Relaxed structures from a DFT study of Ru(Me-amd)(CO) adsorbed on Ru(10-11)

They can include metastable forms and reference structures, such as a clean host or a free molecule. Learned potentials proposed many of the starting structures, and made any amorphous part.

A slab (C5H9N2ORu57), relaxed in rev-vdW-DF2 with the first 28 atoms held:
74
Lattice="9.7555 0 0 -4.8777 9.4871 0 0 0 25" pbc="T T F"
Ru 3.493 0 6
Ru 8.371 1.355 6
Ru 3.493 2.711 6
Ru -1.385 4.066 6
Ru 3.493 5.421 6
Ru -1.385 6.777 6
Ru 3.493 8.132 6
Ru 0.866 0 6.343
Ru 5.743 1.355 6.343
Ru 0.866 2.711 6.343
Ru 5.744 4.066 6.343
Ru 0.866 5.421 6.343
Ru 5.744 6.777 6.343
Ru 0.866 8.132 6.343
Ru 7.241 0 8.058
Ru 2.363 1.355 8.058
Ru 7.241 2.711 8.058
Ru 2.363 4.066 8.058
Ru -2.515 5.421 8.058
Ru 2.363 6.777 8.058
Ru -2.515 8.132 8.058
Ru 4.614 0 8.401
Ru -0.264 1.355 8.401
Ru 4.614 2.711 8.401
Ru -0.264 4.066 8.401
Ru 4.614 5.421 8.401
Ru -0.264 6.777 8.401
Ru 4.614 8.132 8.401
Ru 1.236 2.713 10.117
Ru 1.231 8.138 10.121
Ru -3.672 9.486 10.141
Ru 6.086 1.368 10.151
Ru 6.106 4.084 10.177
Ru 1.237 5.427 10.166
Ru 6.1 6.778 10.182
Ru 8.338 0.012 10.478
Ru 3.465 1.359 10.485
Ru 8.352 2.727 10.475
Ru 3.491 4.07 10.486
Ru -1.415 5.432 10.485
Ru 3.503 6.775 10.484
Ru -1.406 8.135 10.477
Ru 0.114 1.36 12.127
Ru 5.013 2.69 12.127
Ru 4.954 8.179 12.141
Ru 0.125 9.485 12.134
Ru 0.125 4.01 12.197
Ru 0.087 6.822 12.177
Ru 5 5.416 12.258
Ru 2.316 0.024 12.403
Ru 7.215 1.346 12.425
Ru 2.34 2.67 12.403
Ru 2.317 8.159 12.412
Ru 7.29 3.963 12.486
Ru 2.323 5.436 12.499
Ru -2.534 6.889 12.528
C 0.945 5.138 13.946
Ru -1.079 5.467 13.968
H 4.034 3.468 14.32
N 5.177 5.231 14.383
N -2.789 6.725 14.616
H -1.474 8.34 14.876
C 4.326 4.235 15.057
O 0.851 5.153 15.19
C 5.93 5.986 15.157
H 3.398 4.687 15.444
C -2.316 7.881 15.41
H -3.115 8.635 15.516
H 4.868 3.723 15.867
H -1.962 7.578 16.408
C 5.703 6.099 16.642
H 5.469 7.145 16.893
H 4.871 5.483 16.987
H 6.607 5.821 17.205

A slab (C5H9N2ORu57), relaxed in rev-vdW-DF2 with the first 28 atoms held:
74
Lattice="9.7555 0 0 -4.8777 9.4871 0 0 0 25" pbc="T T F"
Ru 3.493 0 6
Ru 8.371 1.355 6
Ru 3.493 2.711 6
Ru -1.385 4.066 6
Ru 3.493 5.421 6
Ru -1.385 6.777 6
Ru 3.493 8.132 6
Ru 0.866 0 6.343
Ru 5.743 1.355 6.343
Ru 0.866 2.711 6.343
Ru 5.744 4.066 6.343
Ru 0.866 5.421 6.343
Ru 5.744 6.777 6.343
Ru 0.866 8.132 6.343
Ru 7.241 0 8.058
Ru 2.363 1.355 8.058
Ru 7.241 2.711 8.058
Ru 2.363 4.066 8.058
Ru -2.515 5.421 8.058
Ru 2.363 6.777 8.058
Ru -2.515 8.132 8.058
Ru 4.614 0 8.401
Ru -0.264 1.355 8.401
Ru 4.614 2.711 8.401
Ru -0.264 4.066 8.401
Ru 4.614 5.421 8.401
Ru -0.264 6.777 8.401
Ru 4.614 8.132 8.401
Ru 6.093 1.357 10.143
Ru 1.243 2.722 10.148
Ru 6.108 4.072 10.129
Ru 1.203 5.421 10.145
Ru 6.088 6.786 10.141
Ru 1.215 8.143 10.13
Ru -3.644 9.475 10.161
Ru 8.357 0.015 10.495
Ru 3.475 1.347 10.475
Ru -1.367 2.71 10.517
Ru 3.482 4.084 10.454
Ru -1.386 5.403 10.515
Ru 3.458 6.779 10.478
Ru -1.397 8.117 10.479
Ru 5.005 5.423 12.131
Ru 4.974 8.095 12.146
Ru 0.133 1.357 12.166
Ru 5.013 2.752 12.198
Ru 0.108 6.808 12.153
Ru 0.073 9.467 12.198
Ru 0.144 4.032 12.254
Ru 7.219 4.116 12.416
Ru 2.35 5.494 12.395
Ru -2.563 6.776 12.418
Ru 2.33 8.122 12.403
Ru 7.27 1.349 12.461
Ru 2.431 2.844 12.452
Ru -2.562 9.405 12.551
C 5.645 1.542 13.896
Ru 3.702 1.355 14.033
N 1.102 3.078 13.981
C 0.627 1.711 14.234
N 1.747 0.754 14.421
O 6.633 1.467 14.642
H 1.935 4.819 14.847
H -1.143 2.461 15.174
C 1.451 3.88 15.166
C -0.407 1.666 15.335
H -4.203 8.624 15.318
H 8.805 0.716 15.365
H -2.431 8.539 15.443
C -3.291 9.223 15.479
H 0.55 4.138 15.745
H 2.159 3.327 15.813
H 0.068 1.83 16.319
H 1.542 0.204 16.476

A slab (C5H9N2ORu57), relaxed in rev-vdW-DF2 with the first 28 atoms held:
74
Lattice="9.7555 0 0 -4.8777 9.4871 0 0 0 25" pbc="T T F"
Ru 3.493 0 6
Ru 8.371 1.355 6
Ru 3.493 2.711 6
Ru -1.385 4.066 6
Ru 3.493 5.421 6
Ru -1.385 6.777 6
Ru 3.493 8.132 6
Ru 0.866 0 6.343
Ru 5.743 1.355 6.343
Ru 0.866 2.711 6.343
Ru 5.744 4.066 6.343
Ru 0.866 5.421 6.343
Ru 5.744 6.777 6.343
Ru 0.866 8.132 6.343
Ru 7.241 0 8.058
Ru 2.363 1.355 8.058
Ru 7.241 2.711 8.058
Ru 2.363 4.066 8.058
Ru -2.515 5.421 8.058
Ru 2.363 6.777 8.058
Ru -2.515 8.132 8.058
Ru 4.614 0 8.401
Ru -0.264 1.355 8.401
Ru 4.614 2.711 8.401
Ru -0.264 4.066 8.401
Ru 4.614 5.421 8.401
Ru -0.264 6.777 8.401
Ru 4.614 8.132 8.401
Ru 1.208 0.014 10.116
Ru 1.223 5.425 10.143
Ru 6.104 6.793 10.13
Ru 1.234 8.133 10.12
Ru 6.112 1.352 10.154
Ru 1.252 2.714 10.158
Ru 6.101 4.082 10.15
Ru 3.492 1.369 10.488
Ru 8.353 2.711 10.464
Ru 3.482 4.069 10.502
Ru -1.417 5.438 10.474
Ru 3.485 6.76 10.49
Ru -1.41 8.156 10.484
Ru 3.478 9.485 10.473
Ru 0.158 1.361 12.118
Ru 0.117 4.066 12.114
Ru 0.136 6.793 12.127
Ru 4.99 8.139 12.142
Ru 4.983 0.002 12.198
Ru 5.074 2.744 12.203
Ru 4.969 5.391 12.244
Ru 7.288 1.325 12.433
Ru 7.302 4.102 12.422
Ru -2.543 6.769 12.412
Ru 2.337 8.144 12.411
Ru 2.314 5.51 12.483
Ru -2.541 9.457 12.545
Ru 2.383 2.714 12.576
N 2.849 4.228 13.981
Ru 3.924 1.312 14.102
C 4.282 4.444 14.166
N 4.946 3.141 14.27
C -1.817 9.014 14.409
H 6.912 3.89 14.722
H 6.652 2.132 14.989
H 1.018 3.895 14.968
C 6.174 3.12 15.07
H 4.006 6.352 15.128
C 2.051 4.163 15.224
H 5.667 5.759 15.229
C 4.615 5.448 15.267
O -1.871 8.197 15.276
H 2.048 5.131 15.748
H 2.467 3.387 15.894
H 5.961 3.332 16.132
H 4.411 5.033 16.272

A slab (C5H9N2ORu57), relaxed in rev-vdW-DF2 with the first 28 atoms held:
74
Lattice="9.7555 0 0 -4.8777 9.4871 0 0 0 25" pbc="T T F"
Ru 3.493 0 6
Ru 8.371 1.355 6
Ru 3.493 2.711 6
Ru -1.385 4.066 6
Ru 3.493 5.421 6
Ru -1.385 6.777 6
Ru 3.493 8.132 6
Ru 0.866 0 6.343
Ru 5.743 1.355 6.343
Ru 0.866 2.711 6.343
Ru 5.744 4.066 6.343
Ru 0.866 5.421 6.343
Ru 5.744 6.777 6.343
Ru 0.866 8.132 6.343
Ru 7.241 0 8.058
Ru 2.363 1.355 8.058
Ru 7.241 2.711 8.058
Ru 2.363 4.066 8.058
Ru -2.515 5.421 8.058
Ru 2.363 6.777 8.058
Ru -2.515 8.132 8.058
Ru 4.614 0 8.401
Ru -0.264 1.355 8.401
Ru 4.614 2.711 8.401
Ru -0.264 4.066 8.401
Ru 4.614 5.421 8.401
Ru -0.264 6.777 8.401
Ru 4.614 8.132 8.401
Ru 6.106 1.357 10.118
Ru 1.207 2.716 10.136
Ru 6.091 4.077 10.145
Ru 1.216 5.432 10.129
Ru 1.228 0.012 10.166
Ru 6.115 6.784 10.17
Ru 1.221 8.14 10.152
Ru 3.489 1.372 10.466
Ru 8.338 2.715 10.479
Ru 3.462 4.083 10.476
Ru -1.409 5.423 10.482
Ru 3.478 6.795 10.5
Ru -1.414 8.14 10.478
Ru 3.492 9.463 10.514
Ru 0.095 1.405 12.133
Ru 5.006 2.702 12.124
Ru 0.116 4.071 12.131
Ru 4.995 5.371 12.123
Ru 4.988 0.029 12.174
Ru 0.111 6.721 12.215
Ru 5.039 8.159 12.303
Ru 7.198 1.383 12.408
Ru 2.319 2.742 12.397
Ru 7.219 4.042 12.419
Ru 2.343 5.374 12.401
Ru 2.4 0.155 12.488
Ru 2.386 8.148 12.48
Ru -2.512 6.706 12.585
C 0.829 7.686 13.937
Ru -1.065 8.205 14.047
N 5.748 7.248 14.061
H 5.126 5.264 14.455
C -4.072 8.589 14.463
N -2.818 9.261 14.494
O 1.828 7.67 14.68
C 5.081 6.264 14.928
H 4.028 6.518 15.116
H 1.529 1.732 15.176
H 3.246 1.287 15.316
H 3.672 8.58 15.254
H 9.377 0.647 15.366
C 2.221 0.906 15.422
C 4.639 9.048 15.444
H 5.63 6.2 15.886
H 2.058 0.587 16.464
H 4.951 8.812 16.48

A slab (C5H9N2ORu57), relaxed in rev-vdW-DF2 with the first 28 atoms held:
74
Lattice="9.7555 0 0 -4.8777 9.4871 0 0 0 25" pbc="T T F"
Ru 3.493 0 6
Ru 8.371 1.355 6
Ru 3.493 2.711 6
Ru -1.385 4.066 6
Ru 3.493 5.421 6
Ru -1.385 6.777 6
Ru 3.493 8.132 6
Ru 0.866 0 6.343
Ru 5.743 1.355 6.343
Ru 0.866 2.711 6.343
Ru 5.744 4.066 6.343
Ru 0.866 5.421 6.343
Ru 5.744 6.777 6.343
Ru 0.866 8.132 6.343
Ru 7.241 0 8.058
Ru 2.363 1.355 8.058
Ru 7.241 2.711 8.058
Ru 2.363 4.066 8.058
Ru -2.515 5.421 8.058
Ru 2.363 6.777 8.058
Ru -2.515 8.132 8.058
Ru 4.614 0 8.401
Ru -0.264 1.355 8.401
Ru 4.614 2.711 8.401
Ru -0.264 4.066 8.401
Ru 4.614 5.421 8.401
Ru -0.264 6.777 8.401
Ru 4.614 8.132 8.401
Ru 6.101 1.359 10.143
Ru 1.227 2.727 10.13
Ru 6.112 4.067 10.121
Ru 1.208 5.435 10.116
Ru 1.224 0.016 10.15
Ru 6.112 6.773 10.154
Ru 1.252 8.135 10.158
Ru 8.36 0.003 10.502
Ru 3.46 1.372 10.474
Ru 8.362 2.693 10.49
Ru 3.468 4.09 10.484
Ru -1.4 5.419 10.473
Ru 3.492 6.79 10.488
Ru -1.403 8.133 10.464
Ru 4.995 0 12.114
Ru 5.014 2.727 12.127
Ru 0.112 4.073 12.142
Ru 0.158 6.782 12.118
Ru 0.091 1.325 12.245
Ru 4.982 5.423 12.199
Ru 5.073 8.164 12.202
Ru 2.425 0.036 12.422
Ru 2.334 2.703 12.412
Ru 7.215 4.078 12.411
Ru -2.467 6.746 12.433
Ru 7.191 1.444 12.483
Ru 2.336 5.39 12.545
Ru 2.383 8.134 12.576
N 7.727 0.161 13.981
Ru 3.923 6.732 14.102
C 9.161 0.376 14.166
N 4.947 8.559 14.268
C 3.051 4.952 14.413
H -2.844 9.311 14.718
H -3.1 7.552 14.983
H 1.02 9.312 14.968
H -0.871 2.282 15.132
C -3.579 8.539 15.066
C 6.93 0.092 15.223
H 0.789 1.689 15.232
C -0.262 1.378 15.269
O 2.993 4.137 15.281
H 6.926 1.059 15.75
H 2.469 8.803 15.893
H -3.791 8.749 16.129
H -0.467 0.96 16.273
